Relaxed structures from a DFT study of a neutral Sn atom on Si's site in clean Si(001)-2×1, with its top layer of Ge

They can include metastable forms and reference structures, such as a clean host or a free molecule. Learned potentials proposed many of the starting structures, and made any amorphous part.

A slab (Ge16H32Si207Sn), relaxed in r2SCAN+rVV10 with the first 64 atoms held:
256
Lattice="15.3748 0 0 0 15.3748 0 0 0 32.5" pbc="T T F"
H 1.133 1.922 6
H 2.711 1.922 6
H 4.977 1.922 6
H 6.554 1.922 6
H 8.82 1.922 6
H 10.398 1.922 6
H 12.664 1.922 6
H 14.242 1.922 6
H 1.133 5.766 6
H 2.711 5.766 6
H 4.977 5.766 6
H 6.554 5.766 6
H 8.82 5.766 6
H 10.398 5.766 6
H 12.664 5.766 6
H 14.242 5.766 6
H 1.133 9.609 6
H 2.711 9.609 6
H 4.977 9.609 6
H 6.554 9.609 6
H 8.82 9.609 6
H 10.398 9.609 6
H 12.664 9.609 6
H 14.242 9.609 6
H 1.133 13.453 6
H 2.711 13.453 6
H 4.977 13.453 6
H 6.554 13.453 6
H 8.82 13.453 6
H 10.398 13.453 6
H 12.664 13.453 6
H 14.242 13.453 6
Si 0 1.922 6.968
Si 3.844 1.922 6.968
Si 7.687 1.922 6.968
Si 11.531 1.922 6.968
Si 0 5.766 6.968
Si 3.844 5.766 6.968
Si 7.687 5.766 6.968
Si 11.531 5.766 6.968
Si 0 9.609 6.968
Si 3.844 9.609 6.968
Si 7.687 9.609 6.968
Si 11.531 9.609 6.968
Si 0 13.453 6.968
Si 3.844 13.453 6.968
Si 7.687 13.453 6.968
Si 11.531 13.453 6.968
Si 0 0 8.327
Si 3.844 0 8.327
Si 7.687 0 8.327
Si 11.531 0 8.327
Si 0 3.844 8.327
Si 3.844 3.844 8.327
Si 7.687 3.844 8.327
Si 11.531 3.844 8.327
Si 0 7.687 8.327
Si 3.844 7.687 8.327
Si 7.687 7.687 8.327
Si 11.531 7.687 8.327
Si 0 11.531 8.327
Si 3.844 11.531 8.327
Si 7.687 11.531 8.327
Si 11.531 11.531 8.327
Si 1.922 0 9.682
Si 5.766 0 9.687
Si 9.609 0 9.681
Si 13.453 0 9.687
Si 1.922 3.844 9.681
Si 5.766 3.844 9.687
Si 9.609 3.844 9.681
Si 13.453 3.844 9.687
Si 1.922 7.687 9.682
Si 5.766 7.687 9.687
Si 9.609 7.687 9.682
Si 13.453 7.687 9.687
Si 1.922 11.531 9.682
Si 5.766 11.531 9.687
Si 9.609 11.531 9.681
Si 13.452 11.531 9.687
Si 1.923 1.922 11.037
Si 5.766 1.922 11.047
Si 9.609 1.922 11.037
Si 13.453 1.922 11.048
Si 1.922 5.766 11.038
Si 5.766 5.765 11.048
Si 9.609 5.765 11.038
Si 13.452 5.765 11.048
Si 1.923 9.609 11.038
Si 5.766 9.609 11.047
Si 9.609 9.609 11.038
Si 13.453 9.609 11.048
Si 1.923 13.453 11.038
Si 5.766 13.453 11.048
Si 9.608 13.453 11.037
Si 13.451 13.453 11.047
Si 0.007 1.922 12.4
Si 3.839 1.923 12.401
Si 7.693 1.922 12.401
Si 11.524 1.923 12.401
Si 0.006 5.765 12.401
Si 3.838 5.765 12.402
Si 7.693 5.765 12.402
Si 11.524 5.766 12.402
Si 0.006 9.609 12.401
Si 3.839 9.61 12.401
Si 7.693 9.608 12.402
Si 11.524 9.61 12.402
Si 0.005 13.452 12.399
Si 3.839 13.453 12.403
Si 7.693 13.453 12.402
Si 11.523 13.453 12.401
Si 0.006 -0.001 13.757
Si 3.834 0.002 13.76
Si 7.693 0 13.761
Si 11.516 0.001 13.76
Si 0.012 3.843 13.76
Si 3.839 3.844 13.761
Si 7.7 3.843 13.761
Si 11.524 3.844 13.761
Si 0.006 7.687 13.76
Si 3.832 7.688 13.76
Si 7.693 7.687 13.761
Si 11.517 7.688 13.76
Si 0.012 11.532 13.758
Si 3.84 11.53 13.761
Si 7.7 11.53 13.761
Si 11.523 11.532 13.761
Si 5.764 0.001 15.103
Si 9.603 0.002 15.141
Si 13.448 0.002 15.095
Si 1.926 3.842 15.138
Si 5.771 3.843 15.102
Si 9.612 3.844 15.141
Si 13.456 3.845 15.099
Si 1.918 7.686 15.137
Si 5.761 7.687 15.102
Si 9.604 7.687 15.141
Si 13.448 7.689 15.098
Si 1.926 11.531 15.136
Si 5.772 11.53 15.103
Si 9.611 11.531 15.141
Si 13.456 11.533 15.097
Si 1.919 15.371 15.134
Si 13.449 1.922 16.449
Si 13.452 5.768 16.449
Si 13.449 9.612 16.448
Si 13.458 13.457 16.445
Si 1.918 1.917 16.5
Si 5.769 1.923 16.457
Si 9.607 1.923 16.51
Si 1.922 5.764 16.505
Si 5.766 5.765 16.453
Si 9.608 5.766 16.509
Si 1.918 9.609 16.501
Si 5.767 9.607 16.455
Si 9.607 9.608 16.509
Si 1.931 13.452 16.505
Si 5.769 13.453 16.453
Si 9.609 13.454 16.507
Si 3.867 1.908 17.83
Si 11.557 1.925 17.84
Si 15.343 1.921 17.832
Si 3.872 5.76 17.838
Si 7.657 5.765 17.843
Si 11.56 5.77 17.838
Si 15.346 5.766 17.834
Si 3.867 9.607 17.832
Si 7.659 9.605 17.848
Si 11.558 9.61 17.839
Si 15.342 9.612 17.832
Si 3.879 13.448 17.843
Si 7.66 13.454 17.842
Si 11.564 13.461 17.829
Si 15.354 13.454 17.829
Si 7.661 1.929 17.851
Si 7.666 0.001 19.203
Si 11.598 0.001 19.197
Si 15.357 -0.001 19.189
Si 3.857 3.827 19.184
Si 11.551 3.85 19.197
Si 15.302 3.842 19.19
Si 7.624 3.853 19.215
Si 3.899 7.688 19.191
Si 7.661 7.681 19.209
Si 11.591 7.689 19.202
Si 15.339 7.69 19.189
Si 3.877 11.522 19.2
Si 7.626 11.531 19.202
Si 11.565 11.542 19.185
Si 15.318 11.535 19.188
Si 3.918 15.37 19.204
Si 9.637 0.013 20.469
Si 1.888 3.834 20.454
Si 9.592 3.878 20.483
Si 1.932 7.688 20.454
Si 9.633 7.697 20.48
Si 1.903 11.526 20.461
Si 9.599 11.549 20.453
Si 1.95 15.371 20.462
Si 5.719 3.819 20.637
Si 13.423 3.849 20.641
Si 5.776 7.692 20.64
Si 13.474 7.687 20.647
Si 13.437 11.541 20.629
Si 13.487 15.373 20.635
Si 5.746 11.515 20.655
Si 5.8 15.371 20.658
Si 1.927 1.918 21.804
Si 9.623 1.944 21.798
Si 1.861 5.761 21.782
Si 9.648 5.794 21.841
Si 1.929 9.604 21.803
Si 9.63 9.634 21.79
Si 1.928 13.448 21.801
Si 9.615 13.463 21.81
Si 13.464 1.92 22.019
Si 5.617 5.754 21.984
Si 13.441 5.765 22.046
Si 13.468 9.624 22.016
Si 5.77 13.439 22.042
Si 13.461 13.455 22.03
Si 5.78 1.916 22.061
Si 5.782 9.593 22.059
Si 3.769 1.787 23.314
Si 11.474 1.806 23.283
Si 0.077 2.045 23.3
Si 7.805 1.969 23.313
Si 0.052 5.632 23.304
Si 3.674 5.892 23.283
Si 11.47 5.907 23.343
Si 3.77 9.468 23.311
Si 11.481 9.512 23.285
Si 0.081 9.74 23.298
Si 7.811 9.717 23.295
Si 0.083 13.321 23.3
Si 7.762 13.259 23.316
Si 3.77 13.571 23.306
Si 11.468 13.592 23.305
Sn 7.638 5.525 23.56
Ge 2.872 3.828 24.114
Ge 0.92 7.684 24.113
Ge 2.908 11.521 24.116
Ge 10.603 11.547 24.119
Ge 8.656 15.287 24.083
Ge 0.939 15.371 24.114
Ge 10.636 3.832 24.163
Ge 8.726 7.753 24.25
Ge 11.023 0.013 24.906
Ge 0.499 3.837 24.916
Ge 3.296 7.675 24.918
Ge 11.126 7.746 24.935
Ge 0.528 11.528 24.914
Ge 8.225 11.494 24.932
Ge 3.316 15.365 24.917
Ge 8.337 3.527 25.153

A slab (Ge16H32Si207Sn), relaxed in r2SCAN+rVV10 with the first 64 atoms held:
256
Lattice="15.3748 0 0 0 15.3748 0 0 0 32.5" pbc="T T F"
H 1.133 1.922 6
H 2.711 1.922 6
H 4.977 1.922 6
H 6.554 1.922 6
H 8.82 1.922 6
H 10.398 1.922 6
H 12.664 1.922 6
H 14.242 1.922 6
H 1.133 5.766 6
H 2.711 5.766 6
H 4.977 5.766 6
H 6.554 5.766 6
H 8.82 5.766 6
H 10.398 5.766 6
H 12.664 5.766 6
H 14.242 5.766 6
H 1.133 9.609 6
H 2.711 9.609 6
H 4.977 9.609 6
H 6.554 9.609 6
H 8.82 9.609 6
H 10.398 9.609 6
H 12.664 9.609 6
H 14.242 9.609 6
H 1.133 13.453 6
H 2.711 13.453 6
H 4.977 13.453 6
H 6.554 13.453 6
H 8.82 13.453 6
H 10.398 13.453 6
H 12.664 13.453 6
H 14.242 13.453 6
Si 0 1.922 6.968
Si 3.844 1.922 6.968
Si 7.687 1.922 6.968
Si 11.531 1.922 6.968
Si 0 5.766 6.968
Si 3.844 5.766 6.968
Si 7.687 5.766 6.968
Si 11.531 5.766 6.968
Si 0 9.609 6.968
Si 3.844 9.609 6.968
Si 7.687 9.609 6.968
Si 11.531 9.609 6.968
Si 0 13.453 6.968
Si 3.844 13.453 6.968
Si 7.687 13.453 6.968
Si 11.531 13.453 6.968
Si 0 0 8.327
Si 3.844 0 8.327
Si 7.687 0 8.327
Si 11.531 0 8.327
Si 0 3.844 8.327
Si 3.844 3.844 8.327
Si 7.687 3.844 8.327
Si 11.531 3.844 8.327
Si 0 7.687 8.327
Si 3.844 7.687 8.327
Si 7.687 7.687 8.327
Si 11.531 7.687 8.327
Si 0 11.531 8.327
Si 3.844 11.531 8.327
Si 7.687 11.531 8.327
Si 11.531 11.531 8.327
Si 1.922 0 9.682
Si 5.766 0 9.687
Si 9.609 0 9.681
Si 13.452 0 9.687
Si 1.922 3.844 9.682
Si 5.766 3.844 9.687
Si 9.609 3.844 9.682
Si 13.453 3.844 9.687
Si 1.922 7.687 9.681
Si 5.766 7.687 9.687
Si 9.609 7.687 9.681
Si 13.453 7.688 9.687
Si 1.922 11.531 9.682
Si 5.766 11.531 9.687
Si 9.609 11.531 9.681
Si 13.453 11.531 9.687
Si 1.923 1.922 11.038
Si 5.766 1.922 11.047
Si 9.609 1.922 11.037
Si 13.453 1.922 11.048
Si 1.922 5.766 11.038
Si 5.766 5.766 11.048
Si 9.609 5.766 11.038
Si 13.452 5.766 11.048
Si 1.923 9.609 11.037
Si 5.766 9.609 11.047
Si 9.609 9.609 11.037
Si 13.453 9.609 11.048
Si 1.923 13.453 11.038
Si 5.766 13.453 11.047
Si 9.608 13.453 11.037
Si 13.451 13.453 11.047
Si 0.007 1.921 12.401
Si 3.839 1.922 12.401
Si 7.693 1.922 12.402
Si 11.524 1.922 12.402
Si 0.006 5.765 12.401
Si 3.839 5.766 12.402
Si 7.693 5.765 12.402
Si 11.524 5.766 12.402
Si 0.007 9.609 12.4
Si 3.839 9.609 12.401
Si 7.693 9.609 12.402
Si 11.524 9.609 12.401
Si 0.005 13.453 12.399
Si 3.84 13.453 12.402
Si 7.693 13.453 12.402
Si 11.523 13.453 12.401
Si 0.012 -0.002 13.758
Si 3.84 0.001 13.761
Si 7.7 0 13.761
Si 11.523 0 13.761
Si 0.006 3.844 13.76
Si 3.832 3.844 13.76
Si 7.693 3.844 13.761
Si 11.517 3.844 13.76
Si 0.012 7.687 13.76
Si 3.839 7.688 13.761
Si 7.7 7.687 13.761
Si 11.524 7.688 13.761
Si 0.006 11.532 13.757
Si 3.834 11.53 13.76
Si 7.693 11.53 13.761
Si 11.516 11.531 13.76
Si 1.926 0 15.136
Si 5.772 0.001 15.103
Si 9.611 0 15.141
Si 1.918 3.845 15.137
Si 5.761 3.844 15.102
Si 9.604 3.844 15.141
Si 13.447 3.843 15.098
Si 1.926 7.689 15.138
Si 5.771 7.688 15.102
Si 9.612 7.687 15.141
Si 13.456 7.686 15.099
Si 1.919 11.534 15.134
Si 5.764 11.53 15.103
Si 9.603 11.529 15.141
Si 13.449 11.529 15.095
Si 13.456 15.373 15.097
Si 13.448 1.92 16.447
Si 13.451 5.764 16.45
Si 13.449 9.61 16.448
Si 13.458 13.449 16.445
Si 1.918 1.922 16.501
Si 5.767 1.924 16.455
Si 9.606 1.923 16.51
Si 1.922 5.767 16.505
Si 5.766 5.766 16.454
Si 9.608 5.765 16.509
Si 1.918 9.614 16.5
Si 5.769 9.608 16.456
Si 9.607 9.608 16.51
Si 1.931 13.454 16.504
Si 5.769 13.453 16.454
Si 9.609 13.452 16.506
Si 3.867 1.923 17.832
Si 7.659 1.926 17.847
Si 11.558 1.921 17.839
Si 15.341 1.92 17.831
Si 3.871 5.77 17.839
Si 7.657 5.766 17.843
Si 11.559 5.761 17.838
Si 15.346 5.766 17.834
Si 3.867 9.622 17.83
Si 11.558 9.606 17.839
Si 15.343 9.611 17.832
Si 11.564 13.445 17.829
Si 3.879 13.457 17.844
Si 7.66 13.453 17.843
Si 15.354 13.452 17.829
Si 7.661 9.602 17.851
Si 3.877 0.009 19.2
Si 7.626 0.001 19.203
Si 3.898 3.842 19.191
Si 11.59 3.841 19.202
Si 15.338 3.841 19.189
Si 7.661 3.85 19.209
Si 3.858 7.704 19.184
Si 7.624 7.678 19.215
Si 11.551 7.682 19.196
Si 15.302 7.689 19.19
Si 3.917 11.535 19.204
Si 7.666 11.529 19.204
Si 11.598 11.53 19.196
Si 15.356 11.533 19.189
Si 11.565 15.364 19.185
Si 15.318 15.371 19.188
Si 1.903 0.006 20.461
Si 1.931 3.844 20.454
Si 9.632 3.834 20.48
Si 1.889 7.698 20.454
Si 9.593 7.655 20.482
Si 1.95 11.535 20.462
Si 9.637 11.518 20.469
Si 9.599 15.358 20.453
Si 5.776 3.839 20.641
Si 13.474 3.845 20.647
Si 5.719 7.711 20.637
Si 13.424 7.682 20.641
Si 13.487 11.534 20.635
Si 13.437 15.365 20.629
Si 5.746 0.016 20.655
Si 5.8 11.534 20.658
Si 1.928 1.928 21.803
Si 9.629 1.897 21.792
Si 9.646 5.739 21.838
Si 1.861 5.771 21.781
Si 1.926 9.614 21.805
Si 9.623 9.588 21.799
Si 9.615 13.444 21.808
Si 1.927 13.459 21.8
Si 13.468 1.907 22.017
Si 5.616 5.775 21.985
Si 13.44 5.766 22.046
Si 13.465 9.611 22.018
Si 5.77 13.466 22.042
Si 13.461 13.452 22.029
Si 5.781 1.937 22.06
Si 5.78 9.614 22.061
Si 0.08 1.789 23.298
Si 7.811 1.809 23.297
Si 11.482 2.022 23.286
Si 3.769 2.063 23.311
Si 3.673 5.639 23.283
Si 11.468 5.626 23.341
Si 0.052 5.897 23.303
Si 0.077 9.483 23.301
Si 7.804 9.558 23.315
Si 3.769 9.744 23.315
Si 11.475 9.727 23.284
Si 3.769 13.335 23.305
Si 11.467 13.317 23.304
Si 0.083 13.582 23.299
Si 7.763 13.642 23.314
Sn 7.64 5.998 23.559
Ge 2.907 0.01 24.116
Ge 0.919 3.844 24.113
Ge 2.872 7.703 24.115
Ge 0.938 11.532 24.114
Ge 8.656 11.615 24.082
Ge 10.603 15.362 24.119
Ge 10.635 7.701 24.163
Ge 8.727 3.77 24.252
Ge 0.527 0 24.914
Ge 8.225 0.032 24.931
Ge 11.127 3.788 24.936
Ge 3.295 3.857 24.918
Ge 0.498 7.691 24.915
Ge 3.315 11.541 24.917
Ge 11.023 11.52 24.905
Ge 8.336 7.998 25.153

A slab (Ge16H32Si207Sn), relaxed in r2SCAN+rVV10 with the first 64 atoms held:
256
Lattice="15.3748 0 0 0 15.3748 0 0 0 32.5" pbc="T T F"
H 1.133 1.922 6
H 2.711 1.922 6
H 4.977 1.922 6
H 6.554 1.922 6
H 8.82 1.922 6
H 10.398 1.922 6
H 12.664 1.922 6
H 14.242 1.922 6
H 1.133 5.766 6
H 2.711 5.766 6
H 4.977 5.766 6
H 6.554 5.766 6
H 8.82 5.766 6
H 10.398 5.766 6
H 12.664 5.766 6
H 14.242 5.766 6
H 1.133 9.609 6
H 2.711 9.609 6
H 4.977 9.609 6
H 6.554 9.609 6
H 8.82 9.609 6
H 10.398 9.609 6
H 12.664 9.609 6
H 14.242 9.609 6
H 1.133 13.453 6
H 2.711 13.453 6
H 4.977 13.453 6
H 6.554 13.453 6
H 8.82 13.453 6
H 10.398 13.453 6
H 12.664 13.453 6
H 14.242 13.453 6
Si 0 1.922 6.968
Si 3.844 1.922 6.968
Si 7.687 1.922 6.968
Si 11.531 1.922 6.968
Si 0 5.766 6.968
Si 3.844 5.766 6.968
Si 7.687 5.766 6.968
Si 11.531 5.766 6.968
Si 0 9.609 6.968
Si 3.844 9.609 6.968
Si 7.687 9.609 6.968
Si 11.531 9.609 6.968
Si 0 13.453 6.968
Si 3.844 13.453 6.968
Si 7.687 13.453 6.968
Si 11.531 13.453 6.968
Si 0 0 8.327
Si 3.844 0 8.327
Si 7.687 0 8.327
Si 11.531 0 8.327
Si 0 3.844 8.327
Si 3.844 3.844 8.327
Si 7.687 3.844 8.327
Si 11.531 3.844 8.327
Si 0 7.687 8.327
Si 3.844 7.687 8.327
Si 7.687 7.687 8.327
Si 11.531 7.687 8.327
Si 0 11.531 8.327
Si 3.844 11.531 8.327
Si 7.687 11.531 8.327
Si 11.531 11.531 8.327
Si 1.922 0 9.682
Si 5.766 0 9.687
Si 9.609 0 9.682
Si 13.453 0.001 9.686
Si 1.922 3.844 9.682
Si 5.765 3.844 9.687
Si 9.609 3.844 9.682
Si 13.453 3.844 9.687
Si 1.922 7.687 9.682
Si 5.766 7.687 9.687
Si 9.609 7.687 9.682
Si 13.453 7.687 9.687
Si 1.922 11.531 9.682
Si 5.765 11.531 9.687
Si 9.609 11.531 9.682
Si 13.453 11.53 9.686
Si 1.922 1.922 11.038
Si 5.766 1.922 11.047
Si 9.609 1.922 11.038
Si 13.453 1.923 11.048
Si 1.922 5.766 11.038
Si 5.766 5.766 11.048
Si 9.609 5.766 11.039
Si 13.453 5.766 11.048
Si 1.922 9.609 11.038
Si 5.766 9.609 11.047
Si 9.609 9.609 11.038
Si 13.453 9.608 11.048
Si 1.922 13.453 11.038
Si 5.766 13.453 11.046
Si 9.609 13.453 11.038
Si 13.453 13.453 11.043
Si 0.006 1.922 12.402
Si 3.839 1.923 12.402
Si 7.692 1.922 12.401
Si 11.525 1.923 12.402
Si 0.006 5.765 12.402
Si 3.838 5.766 12.402
Si 7.693 5.765 12.402
Si 11.525 5.766 12.402
Si 0.006 9.608 12.402
Si 3.839 9.609 12.401
Si 7.692 9.608 12.402
Si 11.525 9.609 12.402
Si 0.003 13.452 12.398
Si 3.839 13.453 12.401
Si 7.692 13.453 12.401
Si 11.528 13.453 12.398
Si 3.833 0.001 13.76
Si 7.692 0 13.76
Si 11.521 -0.001 13.758
Si 0.013 3.844 13.762
Si 3.839 3.844 13.762
Si 7.699 3.843 13.761
Si 11.525 3.845 13.763
Si 0.006 7.686 13.763
Si 3.832 7.688 13.761
Si 7.692 7.687 13.762
Si 11.518 7.687 13.762
Si 0.01 11.532 13.758
Si 3.84 11.532 13.76
Si 7.698 11.531 13.76
Si 11.528 11.533 13.758
Si 0.003 15.372 13.758
Si 5.761 0.001 15.103
Si 13.449 0.002 15.101
Si 1.927 3.844 15.14
Si 5.77 3.844 15.103
Si 9.612 3.845 15.14
Si 13.458 3.845 15.103
Si 1.919 7.686 15.14
Si 5.761 7.688 15.103
Si 9.604 7.687 15.14
Si 13.448 7.687 15.103
Si 1.925 11.535 15.132
Si 5.77 11.53 15.103
Si 9.615 11.536 15.132
Si 13.457 11.529 15.101
Si 1.916 15.37 15.132
Si 9.607 15.371 15.132
Si 13.453 13.453 16.448
Si 1.916 1.914 16.496
Si 5.766 1.923 16.456
Si 9.614 1.916 16.497
Si 13.453 1.925 16.456
Si 1.926 5.765 16.511
Si 5.766 5.766 16.455
Si 9.605 5.766 16.511
Si 13.453 5.766 16.455
Si 1.917 9.615 16.497
Si 5.765 9.609 16.456
Si 9.615 9.617 16.496
Si 13.453 9.607 16.456
Si 1.927 13.452 16.504
Si 5.766 13.453 16.455
Si 9.604 13.454 16.504
Si 3.86 1.91 17.828
Si 7.671 1.916 17.831
Si 11.556 1.923 17.84
Si 15.35 1.925 17.839
Si 3.877 5.765 17.847
Si 7.655 5.767 17.847
Si 11.556 5.766 17.84
Si 15.35 5.765 17.84
Si 3.86 9.615 17.831
Si 7.671 9.621 17.828
Si 11.556 9.606 17.839
Si 15.35 9.609 17.839
Si 3.875 13.452 17.845
Si 7.656 13.453 17.845
Si 11.556 13.455 17.829
Si 15.35 13.451 17.829
Si 3.911 0 19.206
Si 7.659 0.002 19.204
Si 3.853 3.826 19.186
Si 7.636 3.831 19.192
Si 11.548 3.846 19.2
Si 15.316 3.847 19.203
Si 3.895 7.7 19.192
Si 7.678 7.706 19.187
Si 11.591 7.684 19.203
Si 15.358 7.685 19.2
Si 3.872 11.529 19.204
Si 7.619 11.531 19.206
Si 11.553 11.535 19.187
Si 15.315 11.534 19.192
Si 11.591 15.372 19.192
Si 15.353 15.371 19.187
Si 9.631 0.003 20.466
Si 1.899 3.847 20.483
Si 9.585 3.854 20.486
Si 1.946 7.678 20.486
Si 9.632 7.684 20.483
Si 1.9 11.529 20.466
Si 9.588 11.536 20.463
Si 1.943 15.37 20.462
Si 5.737 3.729 20.591
Si 13.425 3.842 20.638
Si 13.481 7.689 20.638
Si 5.794 7.802 20.591
Si 13.427 11.541 20.626
Si 13.48 15.365 20.627
Si 5.739 11.541 20.665
Si 5.792 15.365 20.664
Si 1.912 1.914 21.804
Si 9.611 1.923 21.81
Si 1.889 5.761 21.849
Si 9.642 5.77 21.849
Si 1.921 9.608 21.81
Si 9.62 9.617 21.803
Si 1.922 13.451 21.807
Si 9.609 13.456 21.806
Si 13.451 1.908 22.01
Si 13.453 5.765 22.028
Si 13.456 9.623 22.009
Si 5.766 13.453 22.048
Si 13.453 13.453 22.029
Si 5.766 1.896 22.067
Sn 5.766 5.765 22.149
Si 5.766 9.634 22.068
Si 3.74 1.819 23.318
Si 11.469 1.789 23.286
Si 0.055 2.026 23.29
Si 7.782 2.048 23.33
Si 0.034 5.62 23.322
Si 11.497 5.91 23.323
Si 3.749 9.483 23.33
Si 11.477 9.504 23.29
Si 0.063 9.743 23.286
Si 7.792 9.711 23.318
Si 0.072 13.314 23.302
Si 7.766 13.31 23.312
Si 3.766 13.595 23.312
Si 11.46 13.591 23.301
Si 7.931 5.61 23.493
Si 3.6 5.921 23.492
Ge 10.671 3.84 24.143
Ge 0.86 7.691 24.143
Ge 2.896 11.547 24.116
Ge 10.603 11.543 24.117
Ge 0.929 15.362 24.118
Ge 8.635 15.359 24.117
Ge 2.793 3.822 24.196
Ge 8.74 7.708 24.197
Ge 3.307 0.011 24.922
Ge 11.017 0.008 24.912
Ge 0.406 3.802 24.928
Ge 11.126 7.728 24.927
Ge 0.515 11.523 24.912
Ge 8.225 11.519 24.921
Ge 8.334 3.765 25.018
Ge 3.196 7.765 25.019
